Relaxed structures from a DFT study of Sb on C's site in C (Fd-3m)

They can include metastable forms and reference structures, such as a clean host or a free molecule. Learned potentials proposed many of the starting structures, and made any amorphous part.

A periodic cell (C215Sb, net moment 1 μB), relaxed in HSE06:
216
Lattice="0 0 10.6793 0 -10.6793 0 10.6793 0 0" pbc="T T T"
C 7.366 -2.916 0.205
C 9.503 -5.054 0.286
C 0.451 -10.229 0.445
C 3.994 -10.224 0.443
C 7.561 -10.23 0.44
C 2.231 -8.461 0.445
C 5.777 -8.461 0.444
C 9.346 -8.461 0.443
C 0.479 -6.708 0.446
C 3.999 -6.681 0.445
C 7.56 -6.696 0.449
C 2.232 -4.896 0.443
C 5.766 -4.895 0.444
C 0.466 -3.111 0.449
C 4 -3.111 0.44
C 2.231 -1.327 0.444
C 5.736 -1.286 0.428
C 9.345 -1.316 0.444
C 3.113 -9.343 1.335
C 6.67 -9.348 1.334
C 10.238 -9.345 1.336
C 1.352 -7.581 1.335
C 4.869 -7.591 1.338
C 8.452 -7.578 1.337
C 3.115 -5.788 1.336
C 10.283 -5.833 1.322
C 1.349 -4.002 1.337
C 4.885 -4.007 1.333
C 3.118 -2.22 1.334
C 6.618 -2.168 1.301
C 1.361 -0.419 1.338
C 4.873 -0.424 1.328
C 8.456 -0.435 1.333
C 6.61 -5.864 1.362
Sb 8.4 -3.951 1.389
C 10.314 -2.16 1.362
C 2.237 -10.223 2.226
C 5.78 -10.234 2.224
C 9.349 -10.23 2.228
C 0.45 -8.458 2.227
C 3.993 -8.467 2.226
C 7.559 -8.466 2.23
C 2.229 -6.68 2.227
C 5.736 -6.727 2.229
C 9.341 -6.696 2.229
C 0.466 -4.891 2.229
C 4 -4.899 2.228
C 2.236 -3.11 2.23
C 5.777 -3.121 2.218
C 0.497 -1.286 2.229
C 4.004 -1.33 2.224
C 7.571 -1.327 2.218
C 7.366 -5.135 2.423
C 9.584 -2.916 2.423
C 4.891 -9.35 3.118
C 1.341 -9.341 3.119
C 8.455 -9.348 3.119
C 3.111 -7.571 3.119
C 6.661 -7.591 3.128
C 10.237 -7.572 3.119
C 1.342 -5.787 3.119
C 4.873 -5.8 3.128
C 3.118 -4.005 3.119
C 1.362 -2.212 3.128
C 4.893 -2.225 3.115
C 3.121 -0.441 3.118
C 6.675 -0.443 3.115
C 10.25 -0.423 3.128
C 8.428 -5.864 3.179
C 6.618 -4.039 3.172
C 10.314 -3.978 3.179
C 8.488 -2.168 3.172
C 0.454 -10.225 4.012
C 4.006 -10.236 4.006
C 7.565 -10.234 4.009
C 2.225 -8.454 4.008
C 5.777 -8.469 4.013
C 9.345 -8.461 4.013
C 0.446 -6.675 4.006
C 3.995 -6.683 4.012
C 2.231 -4.895 4.013
C 9.345 -4.895 4.023
C 4.004 -3.115 4.009
C 7.571 -3.121 4.012
C 2.24 -1.327 4.012
C 5.788 -1.338 4.002
C 7.56 -6.727 4.054
C 5.736 -4.911 4.054
C 0.497 -3.11 4.054
C 9.361 -1.286 4.054
C 6.671 -9.35 4.899
C 3.115 -9.345 4.896
C 10.239 -9.342 4.9
C 1.335 -7.565 4.897
C 4.89 -7.571 4.899
C 8.451 -7.591 4.92
C 3.112 -5.789 4.9
C 6.662 -5.8 4.917
C 10.237 -5.787 4.901
C 1.361 -4.002 4.92
C 4.873 -4.011 4.916
C 8.456 -4.007 4.905
C 3.121 -2.222 4.899
C 6.675 -2.225 4.896
C 10.25 -2.212 4.917
C 1.342 -0.441 4.899
C 4.896 -0.446 4.894
C 8.461 -0.424 4.916
C 2.227 -10.232 5.787
C 5.783 -10.236 5.783
C 9.346 -10.224 5.795
C 0.447 -8.453 5.786
C 4.003 -8.457 5.787
C 7.563 -8.467 5.796
C 2.223 -6.676 5.786
C 5.778 -6.683 5.794
C 9.344 -6.681 5.79
C 0.451 -4.895 5.79
C 3.994 -4.896 5.795
C 7.561 -4.9 5.789
C 2.237 -3.114 5.796
C 5.78 -3.115 5.785
C 9.349 -3.111 5.789
C 0.454 -1.328 5.794
C 4.006 -1.334 5.783
C 7.565 -1.33 5.785
C 1.336 -9.343 6.676
C 4.893 -9.345 6.674
C 8.454 -9.343 6.676
C 3.114 -7.566 6.676
C 6.67 -7.571 6.678
C 10.237 -7.567 6.675
C 1.338 -5.787 6.675
C 4.889 -5.789 6.677
C 8.453 -5.788 6.674
C 3.113 -4.004 6.676
C 6.67 -4.005 6.671
C 10.238 -4.004 6.674
C 1.341 -2.221 6.678
C 4.891 -2.222 6.669
C 8.455 -2.22 6.671
C 3.115 -0.443 6.674
C 6.671 -0.441 6.669
C 10.239 -0.439 6.677
C 5.777 -1.327 7.55
C 0.447 -10.233 7.566
C 4.003 -10.232 7.562
C 7.563 -10.223 7.552
C 2.225 -8.455 7.564
C 5.782 -8.454 7.565
C 9.344 -8.461 7.558
C 0.448 -6.678 7.56
C 4.003 -6.676 7.566
C 7.562 -6.68 7.561
C 2.231 -4.894 7.558
C 5.777 -4.895 7.558
C 9.346 -4.896 7.558
C 0.45 -3.113 7.561
C 3.993 -3.114 7.552
C 7.559 -3.11 7.553
C 2.225 -1.332 7.565
C 9.345 -1.327 7.558
C 6.67 -9.341 8.448
C 8.455 -7.581 8.438
C 6.67 -5.787 8.447
C 10.24 -5.79 8.441
C 1.352 -4.005 8.438
C 4.869 -4.002 8.428
C 8.452 -4.002 8.441
C 3.111 -2.221 8.448
C 6.661 -2.212 8.428
C 10.237 -2.22 8.447
C 4.89 -0.441 8.448
C 8.451 -0.419 8.428
C 3.114 -9.343 8.453
C 10.237 -9.344 8.452
C 1.336 -7.566 8.453
C 4.893 -7.565 8.454
C 3.114 -5.787 8.452
C 1.335 -0.443 8.454
C 2.223 -10.233 9.343
C 5.778 -10.225 9.336
C 9.344 -10.229 9.338
C 0.448 -8.459 9.341
C 4.003 -8.453 9.343
C 7.562 -8.458 9.339
C 2.229 -6.678 9.341
C 5.784 -6.675 9.344
C 9.343 -6.708 9.311
C 0.479 -4.893 9.311
C 3.999 -4.895 9.338
C 7.56 -4.891 9.323
C 2.229 -3.113 9.339
C 5.736 -3.11 9.292
C 9.341 -3.111 9.323
C 0.446 -1.334 9.344
C 3.995 -1.328 9.336
C 7.56 -1.286 9.292
C 1.338 -9.344 10.232
C 4.889 -9.342 10.23
C 8.453 -9.345 10.231
C 3.114 -7.567 10.232
C 6.67 -7.572 10.232
C 10.24 -7.578 10.229
C 1.349 -5.79 10.229
C 4.889 -5.787 10.232
C 8.467 -5.833 10.186
C 3.115 -4.004 10.231
C 6.61 -3.978 10.155
C 10.283 -4.018 10.186
C 1.342 -2.22 10.232
C 4.873 -2.212 10.219
C 8.428 -2.16 10.155
C 3.112 -0.439 10.23
C 6.662 -0.423 10.219
C 10.237 -0.439 10.232

A periodic cell (C215Sb, charge +1), relaxed in HSE06:
216
Lattice="0 0 10.6793 0 -10.6793 0 10.6793 0 0" pbc="T T T"
C 4.196 -6.866 0.254
C 2.034 -4.704 0.254
C 0.439 -10.239 0.444
C 4.008 -10.242 0.441
C 7.574 -10.244 0.444
C 2.225 -8.475 0.445
C 5.829 -8.499 0.441
C 9.339 -8.461 0.444
C 0.425 -6.675 0.445
C 7.572 -6.678 0.441
C 5.805 -4.894 0.445
C 9.337 -4.891 0.441
C 0.401 -3.071 0.441
C 4.005 -3.095 0.445
C 7.57 -3.108 0.444
C 2.221 -1.328 0.441
C 5.791 -1.33 0.444
C 9.335 -1.325 0.444
C 3.115 -9.358 1.335
C 6.697 -9.366 1.333
C 10.212 -9.366 1.337
C 4.958 -7.628 1.315
C 8.455 -7.569 1.335
Sb 3.115 -5.785 1.335
C 6.688 -5.785 1.335
C 10.221 -5.785 1.335
C 8.455 -4.001 1.335
C 1.272 -3.942 1.315
C 3.115 -2.211 1.335
C 6.697 -2.203 1.337
C 10.212 -2.203 1.333
C 1.331 -0.445 1.335
C 4.899 -0.445 1.335
C 8.455 -0.445 1.335
C 1.272 -7.628 1.355
C 4.958 -3.942 1.355
C 2.221 -10.242 2.228
C 5.791 -10.239 2.226
C 9.335 -10.244 2.226
C 0.401 -8.499 2.229
C 4.005 -8.475 2.225
C 7.57 -8.461 2.226
C 5.805 -6.675 2.225
C 9.337 -6.678 2.228
C 0.425 -4.894 2.225
C 7.572 -4.891 2.228
C 2.225 -3.095 2.225
C 5.829 -3.071 2.229
C 9.34 -3.108 2.226
C 0.439 -1.33 2.226
C 4.008 -1.328 2.228
C 7.574 -1.325 2.226
C 2.034 -6.865 2.416
C 4.196 -4.704 2.416
C 1.325 -9.364 3.125
C 4.898 -9.351 3.118
C 8.452 -9.349 3.118
C 6.681 -7.568 3.118
C 10.215 -7.574 3.125
C 8.455 -5.785 3.119
C 6.694 -3.995 3.125
C 10.228 -4.001 3.118
C 1.331 -2.218 3.118
C 4.905 -2.205 3.125
C 8.457 -2.22 3.118
C 3.115 -0.445 3.119
C 6.679 -0.443 3.118
C 10.23 -0.447 3.118
C 3.095 -7.628 3.178
C 1.272 -5.805 3.178
C 4.958 -5.765 3.178
C 3.135 -3.942 3.178
C 0.439 -10.243 4.011
C 4.006 -10.239 4.011
C 7.565 -10.234 4.007
C 2.221 -8.499 4.049
C 5.786 -8.456 4.006
C 9.336 -8.461 4.011
C 0.401 -6.678 4.049
C 4.005 -6.675 4.025
C 7.57 -6.676 4.011
C 2.225 -4.894 4.025
C 5.829 -4.891 4.049
C 9.34 -4.894 4.011
C 0.444 -3.114 4.006
C 4.009 -3.071 4.049
C 7.573 -3.108 4.011
C 2.224 -1.33 4.011
C 5.791 -1.327 4.011
C 9.344 -1.335 4.007
C 3.113 -9.366 4.917
C 6.676 -9.346 4.896
C 10.231 -9.348 4.898
C 1.325 -7.574 4.914
C 4.898 -7.568 4.901
C 8.452 -7.568 4.899
C 3.115 -5.785 4.908
C 6.697 -5.783 4.917
C 10.212 -5.787 4.917
C 1.331 -4.001 4.901
C 4.905 -3.995 4.914
C 8.457 -4.001 4.899
C 3.117 -2.203 4.917
C 6.678 -2.221 4.898
C 10.233 -2.224 4.896
C 1.331 -0.447 4.899
C 4.898 -0.443 4.899
C 8.455 -0.445 4.897
C 2.224 -10.244 5.794
C 5.787 -10.234 5.785
C 9.343 -10.236 5.786
C 0.439 -8.461 5.793
C 4.006 -8.461 5.79
C 7.565 -8.457 5.785
C 2.221 -6.678 5.792
C 5.791 -6.676 5.79
C 9.335 -6.676 5.794
C 0.439 -4.894 5.79
C 4.008 -4.891 5.792
C 7.574 -4.894 5.794
C 2.224 -3.108 5.79
C 5.791 -3.108 5.793
C 9.344 -3.113 5.785
C 0.443 -1.335 5.785
C 4.006 -1.325 5.794
C 7.566 -1.333 5.786
C 1.331 -9.349 6.677
C 4.898 -9.349 6.672
C 8.455 -9.346 6.675
C 3.115 -7.569 6.675
C 6.679 -7.568 6.672
C 10.23 -7.568 6.677
C 1.331 -5.785 6.675
C 4.899 -5.785 6.675
C 8.455 -5.785 6.675
C 3.115 -4.001 6.675
C 6.679 -4.001 6.677
C 10.23 -4.001 6.672
C 1.331 -2.22 6.672
C 4.898 -2.22 6.677
C 8.455 -2.223 6.675
C 3.115 -0.445 6.675
C 6.677 -0.445 6.675
C 10.233 -0.445 6.675
C 0.443 -10.234 7.564
C 4.006 -10.244 7.555
C 7.566 -10.236 7.563
C 2.224 -8.461 7.56
C 5.791 -8.461 7.556
C 9.344 -8.457 7.564
C 0.439 -6.676 7.56
C 4.008 -6.678 7.557
C 7.574 -6.676 7.555
C 2.221 -4.891 7.557
C 5.791 -4.894 7.56
C 9.335 -4.894 7.555
C 0.439 -3.108 7.556
C 4.006 -3.108 7.56
C 7.565 -3.113 7.564
C 2.224 -1.325 7.555
C 5.787 -1.335 7.564
C 9.343 -1.333 7.563
C 3.117 -9.366 8.432
C 1.331 -7.568 8.448
C 4.905 -7.574 8.435
C 8.457 -7.568 8.45
C 3.115 -5.785 8.441
C 6.697 -5.787 8.432
C 10.212 -5.783 8.432
C 1.325 -3.995 8.435
C 4.898 -4.001 8.448
C 8.452 -4.001 8.45
C 3.113 -2.203 8.432
C 1.331 -0.443 8.45
C 4.898 -0.447 8.45
C 6.678 -9.348 8.451
C 10.233 -9.346 8.453
C 6.676 -2.224 8.453
C 10.231 -2.221 8.451
C 8.455 -0.445 8.453
C 2.224 -10.239 9.338
C 5.791 -10.243 9.338
C 9.344 -10.234 9.342
C 0.444 -8.456 9.343
C 4.009 -8.499 9.3
C 7.573 -8.461 9.338
C 2.225 -6.675 9.324
C 5.829 -6.678 9.3
C 9.34 -6.676 9.338
C 0.401 -4.891 9.3
C 4.005 -4.894 9.324
C 7.57 -4.894 9.338
C 2.221 -3.071 9.3
C 5.786 -3.114 9.343
C 9.336 -3.108 9.338
C 0.439 -1.327 9.338
C 4.006 -1.33 9.338
C 7.565 -1.335 9.342
C 1.331 -9.351 10.231
C 4.905 -9.364 10.225
C 8.457 -9.349 10.231
C 3.135 -7.628 10.171
C 6.694 -7.574 10.225
C 10.228 -7.568 10.231
C 1.272 -5.765 10.171
C 4.958 -5.805 10.171
C 8.455 -5.785 10.23
C 6.681 -4.001 10.231
C 10.215 -3.995 10.225
C 3.095 -3.942 10.171
C 1.325 -2.205 10.225
C 4.898 -2.218 10.231
C 8.452 -2.22 10.231
C 3.115 -0.445 10.23
C 6.679 -0.447 10.231
C 10.23 -0.443 10.231

A periodic cell (C215Sb, charge +1), relaxed in HSE06:
216
Lattice="0 0 10.6793 0 -10.6793 0 10.6793 0 0" pbc="T T T"
C 9.535 -5.085 0.253
C 7.374 -2.924 0.253
C 0.452 -10.229 0.443
C 3.995 -10.225 0.443
C 7.561 -10.227 0.441
C 2.235 -8.464 0.443
C 5.778 -8.459 0.443
C 9.348 -8.462 0.441
C 0.489 -6.719 0.44
C 4 -6.681 0.443
C 7.564 -6.695 0.444
C 2.232 -4.898 0.441
C 5.764 -4.895 0.444
C 0.465 -3.114 0.444
C 3.998 -3.111 0.441
C 2.23 -1.328 0.443
C 5.741 -1.291 0.441
C 9.345 -1.315 0.444
C 3.115 -9.344 1.334
C 6.671 -9.344 1.334
C 10.239 -9.344 1.334
C 1.357 -7.586 1.332
C 4.873 -7.586 1.336
C 8.455 -7.578 1.334
C 3.115 -5.789 1.334
C 10.298 -5.848 1.314
C 1.349 -4.005 1.334
C 4.881 -4.005 1.334
Sb 8.455 -4.005 1.334
C 3.115 -2.221 1.334
C 6.612 -2.162 1.314
C 1.357 -0.423 1.336
C 4.873 -0.423 1.332
C 8.455 -0.432 1.334
C 6.612 -5.848 1.354
C 10.298 -2.162 1.354
C 2.235 -10.225 2.225
C 5.778 -10.229 2.225
C 9.348 -10.227 2.228
C 0.452 -8.459 2.225
C 3.995 -8.464 2.225
C 7.561 -8.462 2.228
C 2.23 -6.681 2.225
C 5.741 -6.719 2.228
C 9.345 -6.695 2.224
C 0.465 -4.895 2.224
C 3.998 -4.898 2.228
C 2.232 -3.111 2.228
C 5.764 -3.114 2.224
C 0.489 -1.291 2.228
C 4 -1.328 2.225
C 7.564 -1.315 2.224
C 7.374 -5.085 2.415
C 9.535 -2.924 2.415
C 1.34 -9.342 3.118
C 4.89 -9.346 3.118
C 8.455 -9.344 3.118
C 3.113 -7.569 3.118
C 6.665 -7.584 3.124
C 10.238 -7.571 3.118
C 1.342 -5.788 3.118
C 4.875 -5.794 3.124
C 3.115 -4.005 3.118
C 1.355 -2.215 3.124
C 4.888 -2.221 3.118
C 3.117 -0.44 3.118
C 6.671 -0.438 3.118
C 10.244 -0.425 3.124
C 8.435 -5.848 3.177
C 6.612 -4.025 3.177
C 10.298 -3.985 3.177
C 8.475 -2.162 3.177
C 0.451 -10.226 4.01
C 4.005 -10.234 4.006
C 7.564 -10.229 4.01
C 2.225 -8.454 4.006
C 5.778 -8.463 4.01
C 9.345 -8.459 4.01
C 0.446 -6.676 4.005
C 3.996 -6.681 4.01
C 7.561 -6.719 4.048
C 2.23 -4.896 4.01
C 5.741 -4.898 4.048
C 9.345 -4.895 4.024
C 0.489 -3.111 4.048
C 4 -3.114 4.01
C 7.564 -3.114 4.024
C 2.233 -1.328 4.01
C 5.784 -1.334 4.005
C 9.348 -1.291 4.048
C 3.115 -9.344 4.896
C 6.671 -9.346 4.899
C 10.238 -9.342 4.899
C 1.336 -7.566 4.895
C 4.891 -7.568 4.898
C 8.452 -7.586 4.916
C 3.113 -5.788 4.899
C 6.665 -5.794 4.914
C 10.238 -5.788 4.901
C 1.357 -4.003 4.916
C 4.873 -4.007 4.916
C 8.455 -4.005 4.907
C 3.117 -2.221 4.899
C 6.671 -2.221 4.901
C 10.244 -2.215 4.914
C 1.339 -0.441 4.898
C 4.894 -0.444 4.895
C 8.457 -0.423 4.916
C 2.227 -10.233 5.785
C 5.782 -10.234 5.784
C 9.346 -10.225 5.793
C 0.447 -8.454 5.784
C 4.003 -8.456 5.785
C 7.564 -8.464 5.793
C 2.225 -6.677 5.784
C 5.778 -6.681 5.792
C 9.345 -6.681 5.789
C 0.452 -4.896 5.789
C 3.995 -4.896 5.793
C 7.561 -4.898 5.791
C 2.235 -3.114 5.793
C 5.778 -3.114 5.789
C 9.348 -3.111 5.791
C 0.451 -1.328 5.792
C 4.005 -1.333 5.784
C 7.564 -1.328 5.789
C 1.337 -9.344 6.674
C 4.893 -9.344 6.674
C 8.455 -9.344 6.674
C 3.115 -7.566 6.674
C 6.671 -7.569 6.676
C 10.238 -7.569 6.672
C 1.34 -5.788 6.672
C 4.89 -5.788 6.676
C 8.455 -5.789 6.674
C 3.115 -4.005 6.674
C 6.671 -4.005 6.674
C 10.239 -4.005 6.674
C 1.34 -2.221 6.676
C 4.89 -2.221 6.672
C 8.455 -2.221 6.674
C 3.115 -0.443 6.674
C 6.671 -0.44 6.672
C 10.238 -0.44 6.676
C 0.447 -10.234 7.564
C 4.003 -10.233 7.562
C 7.564 -10.225 7.554
C 2.227 -8.456 7.562
C 5.782 -8.454 7.564
C 9.346 -8.464 7.554
C 0.452 -6.681 7.555
C 4.005 -6.677 7.564
C 7.564 -6.681 7.559
C 2.235 -4.896 7.554
C 5.778 -4.896 7.559
C 9.348 -4.898 7.556
C 0.452 -3.114 7.559
C 3.995 -3.114 7.554
C 7.561 -3.111 7.556
C 2.225 -1.333 7.564
C 5.778 -1.328 7.555
C 9.345 -1.328 7.559
C 6.671 -9.342 8.449
C 10.238 -9.347 8.449
C 1.339 -7.568 8.45
C 8.457 -7.586 8.432
C 3.117 -5.788 8.449
C 6.671 -5.788 8.447
C 10.244 -5.794 8.434
C 1.357 -4.007 8.432
C 4.873 -4.003 8.432
C 8.455 -4.005 8.44
C 3.113 -2.221 8.449
C 6.665 -2.215 8.434
C 10.238 -2.221 8.447
C 4.891 -0.441 8.45
C 8.452 -0.423 8.432
C 3.115 -9.344 8.452
C 4.894 -7.566 8.453
C 1.336 -0.444 8.453
C 2.225 -10.234 9.341
C 5.778 -10.226 9.337
C 9.345 -10.229 9.337
C 0.452 -8.463 9.337
C 4.005 -8.454 9.341
C 7.564 -8.459 9.337
C 2.233 -6.681 9.337
C 5.784 -6.676 9.342
C 9.348 -6.719 9.299
C 0.489 -4.898 9.299
C 4 -4.896 9.337
C 7.564 -4.895 9.323
C 2.23 -3.114 9.337
C 5.741 -3.111 9.299
C 9.345 -3.114 9.323
C 0.446 -1.334 9.342
C 3.997 -1.328 9.337
C 7.561 -1.291 9.299
C 1.34 -9.347 10.23
C 4.89 -9.342 10.23
C 8.455 -9.344 10.23
C 3.117 -7.569 10.23
C 6.671 -7.571 10.23
C 10.244 -7.584 10.224
C 1.355 -5.794 10.224
C 4.888 -5.788 10.23
C 8.475 -5.848 10.17
C 3.115 -4.005 10.229
C 6.612 -3.985 10.171
C 10.298 -4.025 10.171
C 1.342 -2.221 10.23
C 4.875 -2.215 10.224
C 8.435 -2.162 10.171
C 3.113 -0.44 10.23
C 6.665 -0.425 10.224
C 10.238 -0.438 10.23
